Relaxed structures from a DFT study of these cases:
- Ir (Fm-3m)
- pseudomorphic Ir on bare TiN(111), ending in Ti

They can include metastable forms and reference structures, such as a clean host or a free molecule. Learned potentials proposed many of the starting structures, and made any amorphous part.

Whole layers (IrN3OTi4), relaxed in r2SCAN+rVV10 with the first 4 atoms held:
9
Lattice="2.5869 -1.4935 0 0 2.9871 0 0 0 30.2" pbc="T T F"
O 0 0 2
Ti 1.725 0 2.95
N 0.862 1.494 4.169
Ti 0 0 5.389
N 1.725 0 6.619
Ti 0.862 1.494 7.87
N 0 0 9.048
Ti 1.725 0 10.262
Ir 0 0 12.199

Whole layers (IrN3OTi4), relaxed in r2SCAN+rVV10 with the first 4 atoms held:
9
Lattice="2.5869 -1.4935 0 0 2.9871 0 0 0 30.2" pbc="T T F"
O 0 0 2
Ti 1.725 0 2.95
N 0.862 1.494 4.169
Ti 0 0 5.389
N 1.725 0 6.615
Ti 0.862 1.494 7.855
N 0 0 9.072
Ti 1.725 0 10.207
Ir 1.725 0 12.421

Whole layers (IrN3OTi4), relaxed in r2SCAN+rVV10 with the first 4 atoms held:
9
Lattice="2.5869 -1.4935 0 0 2.9871 0 0 0 30.2" pbc="T T F"
O 0 0 2
Ti 1.725 0 2.95
N 0.862 1.494 4.169
Ti 0 0 5.389
N 1.725 0 6.613
Ti 0.862 1.493 7.84
N 0 0 9.07
Ti 1.725 -0.001 10.257
Ir 0.862 1.494 12.149

Whole layers (IrN3OTi4), relaxed in PBEsol with the first 4 atoms held:
9
Lattice="2.5869 -1.4935 0 0 2.9871 0 0 0 30.2" pbc="T T F"
O 0 0 2
Ti 1.725 0 2.95
N 0.862 1.494 4.169
Ti 0 0 5.389
N 1.725 0 6.598
Ti 0.862 1.494 7.815
N 0 0 9.036
Ti 1.725 0 10.204
Ir 0.862 1.493 12.105

Whole layers (IrN3OTi4), relaxed in rev-vdW-DF2 with the first 4 atoms held:
9
Lattice="2.5869 -1.4935 0 0 2.9871 0 0 0 30.2" pbc="T T F"
O 0 0 2
Ti 1.725 0 2.95
N 0.862 1.494 4.169
Ti 0 0 5.389
N 1.725 0 6.618
Ti 0.862 1.494 7.849
N 0 0 9.079
Ti 1.725 0 10.261
Ir 0.862 1.494 12.181

Whole layers (IrN3OTi4), relaxed in RPBE with the first 4 atoms held:
9
Lattice="2.5869 -1.4935 0 0 2.9871 0 0 0 30.2" pbc="T T F"
O 0 0 2
Ti 1.725 0 2.95
N 0.862 1.494 4.169
Ti 0 0 5.389
N 1.725 0 6.649
Ti 0.862 1.494 7.905
N 0 0 9.151
Ti 1.725 0 10.352
Ir 0.862 1.493 12.312

Whole layers (Ir2N3OTi4, net moment 1.2 μB), relaxed in r2SCAN+rVV10 with the first 4 atoms held:
10
Lattice="2.5869 -1.4935 0 0 2.9871 0 0 0 30.2" pbc="T T F"
O 0 0 2
Ti 1.725 0 2.95
N 0.862 1.494 4.169
Ti 0 0 5.389
N 1.724 0 6.615
Ti 0.862 1.494 7.84
N 0 0 9.073
Ti 1.724 0 10.232
Ir 0.862 1.493 12.294
Ir 0 0 14.383

Whole layers (Ir2N3OTi4, net moment 1.2 μB), relaxed in r2SCAN+rVV10 with the first 4 atoms held:
10
Lattice="2.5869 -1.4935 0 0 2.9871 0 0 0 30.2" pbc="T T F"
O 0 0 2
Ti 1.725 0 2.95
N 0.862 1.494 4.169
Ti 0 0 5.389
N 1.725 0 6.616
Ti 0.862 1.494 7.842
N 0 0 9.065
Ti 1.725 0.001 10.24
Ir 0.863 1.494 12.271
Ir 1.725 0 14.304

Whole layers (Ir2N3OTi4, net moment 1 μB), relaxed in r2SCAN+rVV10 with the first 4 atoms held:
10
Lattice="2.5869 -1.4935 0 0 2.9871 0 0 0 30.2" pbc="T T F"
O 0 0 2
Ti 1.725 0 2.95
N 0.862 1.494 4.169
Ti 0 0 5.389
N 1.725 0 6.62
Ti 0.862 1.494 7.871
N 0 0 9.042
Ti 1.725 0 10.25
Ir 0 2.986 12.307
Ir 1.725 0 14.327

Whole layers (Ir2N3OTi4, net moment 0.8 μB), relaxed in r2SCAN+rVV10 with the first 4 atoms held:
10
Lattice="2.5869 -1.4935 0 0 2.9871 0 0 0 30.2" pbc="T T F"
O 0 0 2
Ti 1.725 0 2.95
N 0.862 1.494 4.169
Ti 0 0 5.389
N 1.726 -0.002 6.622
Ti 0.867 1.486 7.867
N 0.001 2.986 9.052
Ti 1.723 0.003 10.245
Ir 2.427 -1.216 12.36
Ir 0.77 1.654 14.406

Whole layers (Ir2N3OTi4, net moment 0.3 μB), relaxed in PBEsol with the first 4 atoms held:
10
Lattice="2.5869 -1.4935 0 0 2.9871 0 0 0 30.2" pbc="T T F"
O 0 0 2
Ti 1.725 0 2.95
N 0.862 1.494 4.169
Ti 0 0 5.389
N 1.725 0 6.603
Ti 0.862 1.494 7.821
N 0 0 9.038
Ti 1.725 0 10.185
Ir 0.862 1.493 12.243
Ir 1.725 0 14.253

Whole layers (Ir2N3OTi4, net moment 0.1 μB), relaxed in rev-vdW-DF2 with the first 4 atoms held:
10
Lattice="2.5869 -1.4935 0 0 2.9871 0 0 0 30.2" pbc="T T F"
O 0 0 2
Ti 1.725 0 2.95
N 0.862 1.494 4.169
Ti 0 0 5.389
N 1.725 0 6.621
Ti 0.862 1.494 7.851
N 0 0 9.079
Ti 1.725 0 10.243
Ir 0.862 1.493 12.307
Ir 1.725 0 14.358

Whole layers (Ir2N3OTi4, net moment 0.5 μB), relaxed in RPBE with the first 4 atoms held:
10
Lattice="2.5869 -1.4935 0 0 2.9871 0 0 0 30.2" pbc="T T F"
O 0 0 2
Ti 1.725 0 2.95
N 0.862 1.494 4.169
Ti 0 0 5.389
N 1.725 0 6.652
Ti 0.862 1.494 7.903
N 0 0 9.147
Ti 1.725 0 10.333
Ir 0.862 1.493 12.431
Ir 1.725 0 14.512

Whole layers (Ir3N3OTi4, net moment 0.6 μB), relaxed in r2SCAN+rVV10 with the first 4 atoms held:
11
Lattice="2.5869 -1.4935 0 0 2.9871 0 0 0 30.2" pbc="T T F"
O 0 0 2
Ti 1.725 0 2.95
N 0.862 1.494 4.169
Ti 0 0 5.389
N 1.724 0 6.615
Ti 0.862 1.494 7.841
N 0 0 9.067
Ti 1.725 0 10.243
Ir 0.862 1.494 12.271
Ir 1.725 0 14.381
Ir 0 0 16.383

Whole layers (Ir3N3OTi4, net moment 0.6 μB), relaxed in r2SCAN+rVV10 with the first 4 atoms held:
11
Lattice="2.5869 -1.4935 0 0 2.9871 0 0 0 30.2" pbc="T T F"
O 0 0 2
Ti 1.725 0 2.95
N 0.862 1.494 4.169
Ti 0 0 5.389
N 1.725 0 6.62
Ti 0.862 1.494 7.876
N 0 0 9.047
Ti 1.724 0 10.247
Ir 0 0 12.312
Ir 1.725 0 14.415
Ir 0.862 1.493 16.415

Whole layers (Ir3N3OTi4, net moment 1.4 μB), relaxed in r2SCAN+rVV10 with the first 4 atoms held:
11
Lattice="2.5869 -1.4935 0 0 2.9871 0 0 0 30.2" pbc="T T F"
O 0 0 2
Ti 1.725 0 2.95
N 0.862 1.494 4.169
Ti 0 0 5.389
N 1.725 0 6.621
Ti 0.863 1.493 7.874
N 0 2.986 9.049
Ti 1.725 -0.001 10.244
Ir 0.002 2.984 12.318
Ir 1.726 -0.003 14.389
Ir 0.002 2.984 16.356

Whole layers (Ir3N3OTi4, net moment 0.8 μB), relaxed in r2SCAN+rVV10 with the first 4 atoms held:
11
Lattice="2.5869 -1.4935 0 0 2.9871 0 0 0 30.2" pbc="T T F"
O 0 0 2
Ti 1.725 0 2.95
N 0.862 1.494 4.169
Ti 0 0 5.389
N 1.725 0 6.617
Ti 0.862 1.493 7.844
N 0 0 9.072
Ti 1.725 0 10.236
Ir 0.862 1.493 12.285
Ir 0 2.986 14.459
Ir 1.725 -0.001 16.435

Whole layers (Ir3N3OTi4, net moment 1.8 μB), relaxed in r2SCAN+rVV10 with the first 4 atoms held:
11
Lattice="2.5869 -1.4935 0 0 2.9871 0 0 0 30.2" pbc="T T F"
O 0 0 2
Ti 1.725 0 2.95
N 0.862 1.494 4.169
Ti 0 0 5.389
N 1.725 0 6.617
Ti 0.862 1.494 7.847
N 0 0 9.074
Ti 1.725 -0.001 10.233
Ir 0.86 1.498 12.296
Ir 2.586 -1.492 14.442
Ir 0.862 1.495 16.392

Whole layers (Ir3N3OTi4, net moment 1.9 μB), relaxed in r2SCAN+rVV10 with the first 4 atoms held:
11
Lattice="2.5869 -1.4935 0 0 2.9871 0 0 0 30.2" pbc="T T F"
O 0 0 2
Ti 1.725 0 2.95
N 0.862 1.494 4.169
Ti 0 0 5.389
N 1.725 0 6.621
Ti 0.862 1.494 7.876
N 0 0 9.055
Ti 1.725 -0.001 10.236
Ir 0.005 2.981 12.335
Ir 0.866 1.489 14.462
Ir 0.004 2.983 16.411

Whole layers (Ir3N3OTi4, net moment 0.9 μB), relaxed in r2SCAN+rVV10 with the first 4 atoms held:
11
Lattice="2.5869 -1.4935 0 0 2.9871 0 0 0 30.2" pbc="T T F"
O 0 0 2
Ti 1.725 0 2.95
N 0.862 1.494 4.169
Ti 0 0 5.389
N 1.725 0 6.619
Ti 0.863 1.493 7.875
N 0 0 9.053
Ti 1.725 -0.001 10.239
Ir 0.003 2.983 12.332
Ir 0.864 1.491 14.485
Ir 1.727 -0.003 16.464

Whole layers (Ir3N3OTi4, net moment 1.3 μB), relaxed in r2SCAN+rVV10 with the first 4 atoms held:
11
Lattice="2.5869 -1.4935 0 0 2.9871 0 0 0 30.2" pbc="T T F"
O 0 0 2
Ti 1.725 0 2.95
N 0.862 1.494 4.169
Ti 0 0 5.389
N 1.725 0 6.617
Ti 0.863 1.494 7.843
N 0.001 0 9.067
Ti 1.725 0 10.24
Ir 0.865 1.494 12.274
Ir 1.727 0 14.35
Ir 0.866 1.494 16.322

Whole layers (Ir3N3OTi4, net moment 0.2 μB), relaxed in PBEsol with the first 4 atoms held:
11
Lattice="2.5869 -1.4935 0 0 2.9871 0 0 0 30.2" pbc="T T F"
O 0 0 2
Ti 1.725 0 2.95
N 0.862 1.494 4.169
Ti 0 0 5.389
N 1.725 0 6.603
Ti 0.862 1.494 7.82
N 0 0 9.038
Ti 1.725 0 10.189
Ir 0.862 1.493 12.239
Ir 1.725 0 14.303
Ir 0.862 1.493 16.284

Whole layers (Ir3N3OTi4), relaxed in rev-vdW-DF2 with the first 4 atoms held:
11
Lattice="2.5869 -1.4935 0 0 2.9871 0 0 0 30.2" pbc="T T F"
O 0 0 2
Ti 1.725 0 2.95
N 0.862 1.494 4.169
Ti 0 0 5.389
N 1.725 0 6.622
Ti 0.862 1.494 7.85
N 0 0 9.079
Ti 1.725 0 10.247
Ir 0.862 1.493 12.304
Ir 1.725 0 14.407
Ir 0.862 1.493 16.421

Whole layers (Ir3N3OTi4, net moment 0.3 μB), relaxed in RPBE with the first 4 atoms held:
11
Lattice="2.5869 -1.4935 0 0 2.9871 0 0 0 30.2" pbc="T T F"
O 0 0 2
Ti 1.725 0 2.95
N 0.862 1.494 4.169
Ti 0 0 5.389
N 1.725 0 6.652
Ti 0.862 1.494 7.901
N 0 0 9.147
Ti 1.725 0 10.335
Ir 0.862 1.493 12.429
Ir 1.725 0 14.564
Ir 0.862 1.493 16.606
